Relaxed surfaces of ZrTiN2S2Ag2 (Pm)

Miller indices refer to the conventional cell with roughly a = 3.5 Å, b = 4.0 Å, c = 9.0 Å, beta = 90.3°. A slab's termination, or an adsorbate's site, needn't be the most stable one. Unless it was free, the lattice is the bulk crystal's, which may come from another functional.

A (001) slab (8 Ag, 8 N, 8 S, 4 Ti and 4 Zr atoms), relaxed in r2SCAN with the first 14 atoms held:
32
Lattice="4.0989 0 0 0 6.9726 0 0 0 32.0463" pbc="T T F"
Zr 0 1.663 12.16
Zr 0 5.149 12.16
S 0 3.403 14.17
S 0 6.889 14.17
Ag 2.049 2.534 15.394
Ag 2.049 6.02 15.394
Ag 0 0.798 16.653
Ag 0 4.284 16.653
S 2.049 1.646 17.839
S 2.049 5.132 17.839
Ti 2.049 3.376 19.711
Ti 2.049 6.862 19.711
N 0 3.373 20.078
N 0 6.859 20.078
Ag 4.094 1.689 8.285
S 1.784 3.427 8.273
Ag 0.005 5.175 8.285
S 2.315 6.913 8.273
Ti 2.009 3.406 10.568
Ti 2.09 6.892 10.568
N 4.085 3.405 10.975
N 0.013 6.891 10.975
N 2.049 1.659 11.523
N 2.049 5.145 11.523
N 2.049 1.633 20.745
N 2.049 5.119 20.745
Zr 0 1.631 21.312
Zr 0 5.117 21.312
S 0.277 3.374 23.417
S 3.822 6.86 23.417
Ag 2.05 1.631 23.753
Ag 2.049 5.118 23.753
